Relaxed structures from a DFT study of the As vacancy at the As core of the 30° Shockley partial in GaAs (F-43m)

They can include metastable forms and reference structures, such as a clean host or a free molecule. Learned potentials proposed many of the starting structures, and made any amorphous part.

The defect in the dipole's cell (As287Ga288, charge -3), relaxed in r2SCAN:
575
Lattice="21.4436 -19.6645 0.9696 20.3312 19.6645 -0.8532 0 0 16.0337" pbc="T T T"
As 12.49 9.417 -0.367
Ga 28.717 10.233 -0.293
As 17.182 6.13 -0.189
As 24.141 6.116 -0.155
Ga 19.5 6.937 -0.157
Ga 26.449 6.934 -0.209
As 19.483 9.392 -0.167
As 26.42 9.38 -0.212
Ga 14.824 10.22 -0.238
Ga 21.8 10.207 -0.161
As 14.856 12.682 -0.209
Ga 24.202 3.665 -0.102
As 21.812 12.66 -0.123
Ga 17.19 13.491 -0.133
Ga 24.127 13.484 -0.148
As 24.174 15.931 -0.075
As 17.263 15.946 -0.046
Ga 19.603 16.775 -0.016
Ga 15.084 0.4 0.065
Ga 26.848 -2.858 0.232
As 12.812 -0.4 0.18
Ga 12.892 -2.863 0.274
As 31.64 -3.578 0.39
Ga 10.71 -6.252 0.453
Ga 31.619 -6.061 0.49
As 10.676 -3.856 0.481
As 8.38 -7.008 0.595
Ga 6.159 -2.896 0.701
Ga 34.001 -2.804 0.858
As 6.556 -0.491 0.928
As 41.255 -0.428 1.109
Ga 4.234 0.38 1.073
Ga 38.966 0.41 1.162
As 4.325 2.854 1.239
As 34.168 -0.363 1.278
Ga 6.719 3.589 1.428
As 6.672 6.092 1.396
Ga 9.21 -0.649 1.497
Ga 34.495 3.746 1.503
As 34.529 6.187 1.53
Ga 8.987 6.94 1.56
Ga 11.325 10.265 1.612
As 11.39 2.914 1.693
As 32.192 2.992 1.671
As 13.686 6.157 1.714
Ga 29.904 6.996 1.667
As 29.884 9.431 1.687
Ga 13.703 3.695 1.786
Ga 27.671 3.677 1.846
As 27.616 6.13 1.787
Ga 22.972 6.922 1.85
Ga 16.005 6.957 1.798
As 16 9.414 1.78
As 22.942 9.369 1.841
Ga 18.323 10.219 1.835
Ga 25.249 10.181 1.802
As 25.235 12.615 1.84
As 30.039 -0.406 1.948
As 18.405 2.851 1.903
As 25.371 2.852 1.906
Ga 20.716 3.66 1.914
As 20.661 6.112 1.857
As 18.345 12.675 1.873
Ga 20.668 13.492 1.892
As 23.201 -0.423 2.041
Ga 25.502 0.4 2.004
Ga 11.32 0.475 2.023
As 20.732 15.944 1.977
Ga 23.062 16.776 1.965
As 16.221 -0.414 2.099
Ga 18.521 0.4 2.059
As 18.754 -16.79 2.209
Ga 21.079 -15.974 2.185
As 21.025 -3.689 2.182
Ga 16.355 -2.865 2.202
Ga 23.337 -2.874 2.186
As 21.125 -13.513 2.254
Ga 16.503 -12.669 2.309
Ga 23.454 -12.706 2.276
As 16.499 -10.219 2.326
As 23.457 -10.241 2.292
Ga 18.81 -9.408 2.287
Ga 25.782 -9.421 2.336
As 18.778 -6.955 2.264
As 25.764 -6.96 2.303
Ga 14.125 -6.134 2.336
Ga 21.09 -6.143 2.252
As 14.061 -3.685 2.279
As 28.044 -3.675 2.279
Ga 30.367 -2.818 2.316
Ga 28.088 -6.132 2.374
Ga 9.368 -2.902 2.401
Ga 32.171 0.652 2.371
As 30.45 -10.243 2.478
Ga 11.866 -9.426 2.455
As 11.838 -6.99 2.474
As 32.792 -6.921 2.53
Ga 7.196 -6.222 2.62
As 7.148 -3.824 2.717
Ga 35.135 -6.142 2.753
As 35.194 -3.685 2.84
Ga 37.556 -2.887 2.936
As 2.929 -0.434 2.994
Ga 0.637 0.406 3.022
As 37.803 -0.434 3.144
Ga 35.519 0.366 3.242
As 7.855 2.597 3.377
As 35.627 2.855 3.455
Ga 10.048 3.651 3.6
As 10.175 6.13 3.599
Ga 33.378 6.991 3.553
As 12.499 9.433 3.646
Ga 31.083 3.845 3.685
As 31.049 6.257 3.673
Ga 12.489 6.959 3.694
Ga 28.73 10.219 3.717
As 14.887 2.853 3.831
As 28.837 2.86 3.837
As 17.171 6.12 3.819
Ga 26.455 6.942 3.798
As 19.478 9.387 3.842
As 26.424 9.387 3.795
Ga 14.826 10.236 3.772
Ga 21.795 10.205 3.85
As 14.85 12.697 3.804
As 21.9 2.847 3.927
Ga 17.21 3.659 3.885
Ga 24.203 3.665 3.904
As 24.148 6.117 3.851
Ga 19.491 6.93 3.854
As 21.809 12.658 3.887
Ga 17.183 13.497 3.879
Ga 24.123 13.489 3.86
As 24.176 15.935 3.949
As 19.737 -0.422 4.049
Ga 14.934 0.395 4.048
Ga 22.032 0.396 4.034
Ga 28.906 0.381 3.973
As 17.244 15.951 3.973
Ga 19.58 16.779 3.992
As 12.592 -0.409 4.086
As 26.618 -0.422 4.05
As 22.227 -16.793 4.178
Ga 17.594 -15.968 4.229
Ga 24.581 -16.001 4.211
As 17.548 -3.69 4.198
As 24.52 -3.694 4.214
Ga 19.849 -2.873 4.173
Ga 26.838 -2.866 4.248
As 17.648 -13.508 4.294
As 24.615 -13.526 4.276
Ga 19.964 -12.692 4.263
Ga 26.95 -12.701 4.339
As 19.968 -10.233 4.287
Ga 15.342 -9.405 4.34
Ga 22.288 -9.42 4.289
As 15.31 -6.958 4.32
As 22.261 -6.962 4.265
Ga 17.613 -6.14 4.268
Ga 24.581 -6.149 4.291
Ga 12.853 -2.849 4.26
As 13.043 -10.241 4.423
As 26.955 -10.229 4.353
As 29.294 -6.924 4.405
As 10.562 -3.659 4.434
As 31.657 -3.575 4.396
Ga 29.285 -9.401 4.458
Ga 10.645 -6.119 4.466
Ga 31.626 -6.059 4.496
As 8.37 -7.011 4.598
As 6.481 -0.342 4.636
Ga 6.128 -2.771 4.748
Ga 34.042 -2.841 4.851
Ga 32.255 0.647 4.855
Ga 4.195 0.361 5.002
As 41.191 -0.422 5.115
Ga 38.9 0.411 5.193
As 4.308 2.854 5.232
Ga 6.69 3.683 5.215
As 34.382 -0.428 5.271
As 6.655 6.151 5.39
Ga 34.516 3.749 5.479
As 34.539 6.188 5.534
As 32.23 2.971 5.632
Ga 8.983 6.954 5.557
Ga 11.325 10.27 5.622
As 11.355 2.799 5.682
As 13.665 6.117 5.726
Ga 29.901 6.998 5.707
As 29.887 9.429 5.709
Ga 13.677 3.644 5.804
Ga 27.663 3.679 5.825
As 27.612 6.132 5.795
Ga 15.99 6.932 5.808
As 15.989 9.395 5.786
As 22.953 9.38 5.848
Ga 18.314 10.206 5.843
Ga 25.264 10.196 5.811
As 25.252 12.639 5.848
As 30.237 -0.349 5.943
As 18.415 2.852 5.904
As 25.365 2.851 5.915
Ga 20.725 3.663 5.919
As 20.669 6.116 5.863
Ga 22.981 6.93 5.854
As 18.336 12.662 5.879
Ga 20.657 13.485 5.897
As 16.248 -0.419 6.019
Ga 18.544 0.399 6.02
Ga 25.468 0.399 6.04
As 20.708 15.939 5.982
Ga 23.025 16.78 5.953
As 23.177 -0.426 6.065
As 18.735 -16.788 6.219
Ga 21.061 -15.969 6.186
As 14.074 -3.699 6.237
As 21.024 -3.691 6.192
Ga 16.367 -2.87 6.186
Ga 23.334 -2.877 6.196
Ga 11.577 0.377 6.209
As 21.118 -13.508 6.26
Ga 16.51 -12.668 6.311
Ga 23.447 -12.695 6.271
As 16.502 -10.219 6.335
As 23.456 -10.231 6.297
Ga 18.812 -9.408 6.295
Ga 25.783 -9.412 6.344
As 18.779 -6.956 6.274
As 25.771 -6.949 6.313
Ga 14.138 -6.149 6.323
Ga 21.09 -6.144 6.262
As 28.067 -3.655 6.285
Ga 30.395 -2.781 6.315
Ga 11.871 -9.442 6.428
As 11.848 -7.007 6.41
Ga 28.099 -6.117 6.381
As 30.449 -10.233 6.495
As 32.788 -6.918 6.544
Ga 7.22 -6.197 6.619
Ga 9.505 -3.002 6.58
As 7.203 -3.766 6.692
Ga 35.129 -6.139 6.774
Ga 7.257 0.38 6.844
As 35.177 -3.681 6.877
As 2.859 -0.421 6.935
Ga 37.532 -2.874 6.956
Ga 0.59 0.416 7.004
As 9.469 -0.609 7.221
As 37.719 -0.415 7.194
Ga 35.424 0.444 7.328
As 7.745 2.817 7.298
As 35.608 2.902 7.476
Ga 10.119 3.576 7.613
As 10.144 6.075 7.598
Ga 33.376 6.985 7.558
Ga 31.087 3.72 7.672
As 31.072 6.17 7.672
Ga 12.469 6.928 7.699
As 12.486 9.409 7.652
Ga 28.72 10.223 7.721
As 14.929 2.85 7.836
As 28.81 2.881 7.836
As 17.184 6.129 7.826
Ga 26.451 6.933 7.808
As 19.482 9.391 7.85
As 26.422 9.38 7.803
Ga 14.818 10.214 7.779
As 14.849 12.677 7.809
Ga 28.99 0.438 7.909
As 21.899 2.846 7.937
Ga 17.237 3.674 7.889
Ga 24.204 3.666 7.914
As 24.143 6.117 7.861
Ga 19.502 6.937 7.861
Ga 21.798 10.206 7.857
As 21.802 12.658 7.894
Ga 17.181 13.487 7.884
Ga 24.115 13.479 7.865
As 24.135 15.928 7.941
As 26.687 -0.41 8.029
Ga 15.179 0.405 8.044
Ga 22.002 0.393 8.049
As 17.245 15.943 7.973
Ga 19.577 16.776 8.001
As 12.934 -0.456 8.107
As 19.701 -0.42 8.06
As 22.212 -16.786 8.179
Ga 17.592 -15.961 8.243
Ga 24.559 -15.971 8.176
As 17.539 -3.688 8.202
As 24.527 -3.685 8.221
Ga 19.843 -2.872 8.18
Ga 26.848 -2.857 8.249
As 17.645 -13.502 8.305
As 24.599 -13.507 8.28
Ga 19.962 -12.688 8.272
Ga 26.933 -12.693 8.345
As 19.97 -10.23 8.297
Ga 15.336 -9.411 8.347
Ga 22.289 -9.416 8.298
As 15.302 -6.961 8.327
As 22.265 -6.958 8.274
Ga 17.607 -6.14 8.275
Ga 24.585 -6.142 8.3
Ga 12.965 -2.916 8.272
As 13.03 -10.234 8.428
As 26.95 -10.223 8.367
As 29.289 -6.922 8.419
As 31.641 -3.575 8.41
Ga 29.281 -9.398 8.47
Ga 10.723 -6.304 8.463
Ga 31.62 -6.058 8.509
As 10.739 -3.899 8.451
As 8.385 -7.013 8.596
Ga 6.105 -2.9 8.723
Ga 34.003 -2.802 8.877
As 6.139 -0.43 8.858
Ga 3.903 0.421 9
As 41.211 -0.425 9.121
Ga 38.933 0.411 9.181
As 4.228 2.872 9.235
As 34.18 -0.362 9.3
Ga 6.601 3.664 9.287
As 6.638 6.134 9.396
Ga 34.498 3.744 9.521
As 34.531 6.185 9.548
Ga 8.981 6.923 9.567
Ga 11.321 10.256 9.629
As 11.414 2.807 9.687
As 32.195 2.99 9.69
As 13.677 6.127 9.729
Ga 29.907 6.988 9.681
As 29.891 9.422 9.698
As 9.569 -0.632 9.75
Ga 13.725 3.663 9.804
As 27.617 6.128 9.803
Ga 16.001 6.94 9.815
As 15.992 9.4 9.797
Ga 25.268 10.2 9.817
As 25.262 12.646 9.848
As 18.419 2.853 9.917
As 25.371 2.852 9.922
Ga 20.728 3.666 9.93
Ga 27.671 3.674 9.863
As 20.671 6.12 9.873
Ga 22.983 6.933 9.866
As 22.956 9.385 9.856
Ga 18.317 10.21 9.852
As 18.335 12.667 9.89
Ga 20.657 13.485 9.909
As 30.042 -0.404 9.967
Ga 25.499 0.4 10.021
As 20.706 15.939 9.994
Ga 23.027 16.767 9.976
As 16.268 -0.419 10.1
As 23.196 -0.423 10.059
Ga 11.752 0.387 10.051
Ga 18.558 0.402 10.068
As 18.738 -16.788 10.226
Ga 21.058 -15.964 10.194
As 21.023 -3.688 10.199
Ga 16.392 -2.872 10.212
Ga 23.336 -2.874 10.203
As 21.114 -13.506 10.271
Ga 16.505 -12.67 10.326
Ga 23.439 -12.693 10.284
As 16.499 -10.219 10.345
As 23.45 -10.232 10.31
Ga 18.811 -9.408 10.304
As 18.777 -6.954 10.283
As 25.76 -6.954 10.325
Ga 14.151 -6.16 10.347
Ga 21.09 -6.143 10.27
As 14.106 -3.71 10.29
As 28.042 -3.671 10.298
Ga 30.366 -2.817 10.335
Ga 25.775 -9.413 10.356
Ga 28.085 -6.127 10.394
Ga 9.553 -3.023 10.391
Ga 32.177 0.65 10.391
As 30.444 -10.256 10.498
Ga 11.879 -9.456 10.463
As 11.865 -7.023 10.477
As 32.788 -6.928 10.549
Ga 7.237 -6.205 10.62
As 7.247 -3.767 10.673
Ga 7.486 0.401 10.735
Ga 35.131 -6.147 10.773
As 35.191 -3.688 10.861
Ga 37.551 -2.887 10.959
As 2.811 -0.434 11.004
Ga 0.544 0.413 11.056
As 37.81 -0.435 11.181
Ga 35.525 0.366 11.272
As 7.799 2.814 11.294
As 35.627 2.856 11.478
Ga 10.172 3.574 11.629
As 10.157 6.07 11.604
Ga 33.381 6.988 11.572
Ga 31.084 3.844 11.703
As 31.05 6.257 11.692
Ga 12.481 6.928 11.709
As 12.488 9.409 11.661
Ga 28.736 10.214 11.724
As 17.18 6.124 11.836
Ga 26.457 6.944 11.813
As 26.428 9.39 11.81
Ga 14.819 10.221 11.789
As 14.845 12.686 11.821
As 21.902 2.849 11.946
As 14.915 2.851 11.852
As 28.837 2.86 11.855
Ga 17.233 3.666 11.902
Ga 24.205 3.666 11.921
As 24.151 6.119 11.867
Ga 19.499 6.935 11.87
As 19.483 9.391 11.857
Ga 21.801 10.208 11.865
As 21.815 12.662 11.9
Ga 17.18 13.491 11.899
Ga 24.132 13.483 11.873
As 24.181 15.935 11.944
Ga 28.905 0.381 11.99
As 17.243 15.947 11.994
Ga 19.579 16.777 12.02
As 19.734 -0.419 12.079
As 26.616 -0.42 12.068
Ga 15.051 0.401 12.075
Ga 22.031 0.397 12.056
As 22.195 -16.789 12.195
Ga 24.534 -15.968 12.216
As 17.552 -3.687 12.227
As 24.516 -3.692 12.233
Ga 19.853 -2.871 12.195
As 12.751 -0.441 12.151
Ga 17.594 -15.967 12.253
As 17.647 -13.506 12.316
As 24.592 -13.507 12.295
Ga 19.963 -12.692 12.287
As 19.966 -10.232 12.309
Ga 22.285 -9.42 12.312
As 22.258 -6.962 12.287
Ga 17.615 -6.139 12.289
Ga 24.578 -6.147 12.314
Ga 12.929 -2.892 12.283
Ga 26.835 -2.864 12.266
Ga 26.929 -12.699 12.363
As 13.046 -10.244 12.446
As 26.95 -10.229 12.373
Ga 15.344 -9.406 12.362
As 15.312 -6.957 12.35
As 29.292 -6.927 12.422
As 31.655 -3.578 12.414
Ga 29.282 -9.405 12.474
Ga 10.682 -6.172 12.466
Ga 31.623 -6.062 12.514
As 10.647 -3.718 12.454
As 8.388 -7.014 12.602
Ga 6.172 -2.912 12.728
As 6.364 -0.45 12.761
Ga 34.04 -2.842 12.871
Ga 32.256 0.647 12.876
Ga 4.076 0.396 12.961
As 41.207 -0.426 13.187
Ga 38.911 0.409 13.241
As 4.267 2.857 13.232
As 34.381 -0.429 13.296
Ga 6.629 3.648 13.324
As 6.653 6.124 13.396
Ga 34.516 3.751 13.501
As 34.537 6.191 13.558
Ga 8.988 6.931 13.574
Ga 11.322 10.261 13.637
As 11.383 2.788 13.718
As 32.23 2.973 13.652
As 13.67 6.119 13.743
Ga 29.9 7.004 13.722
As 29.885 9.436 13.726
Ga 13.7 3.649 13.822
Ga 27.662 3.681 13.842
As 27.612 6.134 13.812
Ga 15.996 6.936 13.824
As 15.993 9.398 13.803
Ga 25.264 10.194 13.827
As 18.417 2.853 13.927
As 25.365 2.853 13.933
Ga 20.727 3.663 13.939
As 20.67 6.117 13.88
Ga 22.982 6.93 13.871
As 22.954 9.38 13.864
Ga 18.32 10.21 13.859
As 25.258 12.636 13.863
As 18.346 12.667 13.894
Ga 20.671 13.491 13.916
As 30.236 -0.349 13.959
As 20.738 15.946 13.994
Ga 23.069 16.782 13.982
As 16.244 -0.414 14.09
As 23.174 -0.425 14.087
Ga 18.541 0.4 14.06
Ga 25.465 0.4 14.059
As 18.738 -16.789 14.244
Ga 21.065 -15.971 14.221
As 21.021 -3.689 14.216
Ga 16.367 -2.866 14.218
Ga 23.332 -2.875 14.217
Ga 11.608 0.358 14.189
As 21.117 -13.511 14.287
Ga 16.509 -12.666 14.334
Ga 23.446 -12.7 14.31
As 23.456 -10.236 14.322
Ga 18.81 -9.406 14.318
As 18.776 -6.953 14.299
As 25.771 -6.955 14.332
Ga 21.088 -6.143 14.284
As 14.074 -3.688 14.304
As 28.065 -3.656 14.301
Ga 30.393 -2.782 14.332
As 16.5 -10.216 14.36
Ga 25.784 -9.42 14.371
As 11.85 -7.004 14.445
Ga 14.135 -6.14 14.354
Ga 28.097 -6.119 14.398
As 30.446 -10.252 14.501
Ga 11.872 -9.438 14.45
Ga 9.532 -3.016 14.548
As 32.786 -6.925 14.558
Ga 7.235 -6.224 14.632
As 7.239 -3.805 14.702
Ga 35.128 -6.144 14.791
Ga 7.376 0.374 14.845
As 35.178 -3.684 14.894
Ga 37.535 -2.877 14.978
As 9.538 -0.642 14.97
As 3.012 -0.428 15.027
Ga 0.695 0.399 15.059
As 37.721 -0.418 15.226
As 7.769 2.807 15.34
Ga 35.425 0.445 15.352
As 35.611 2.902 15.496
Ga 10.14 3.6 15.646
As 10.148 6.092 15.612
Ga 33.371 6.996 15.58
Ga 31.084 3.726 15.689
As 31.068 6.177 15.69
Ga 12.475 6.939 15.717
Ga 28.99 0.44 15.924
As 14.915 2.854 15.864
As 28.809 2.883 15.853
Ga 17.224 3.672 15.907
As 26.687 -0.41 16.045
As 21.896 2.846 15.957
As 19.695 -0.419 16.094
Ga 21.997 0.394 16.074
As 22.239 -16.796 16.205
Ga 24.588 -15.998 16.245
As 17.531 -3.683 16.235
As 24.528 -3.686 16.238
Ga 19.836 -2.871 16.205
Ga 17.596 -15.962 16.267
As 17.647 -13.503 16.326
As 24.616 -13.529 16.307
Ga 19.964 -12.69 16.297
As 19.971 -10.231 16.316
Ga 22.29 -9.419 16.32
As 22.266 -6.96 16.293
Ga 17.599 -6.135 16.299
Ga 24.586 -6.143 16.317
Ga 26.957 -12.729 16.388
As 26.959 -10.248 16.383
Ga 15.329 -9.403 16.37
As 15.293 -6.952 16.358
As 29.29 -6.929 16.43
As 13.022 -10.222 16.456
Ga 29.283 -9.407 16.483
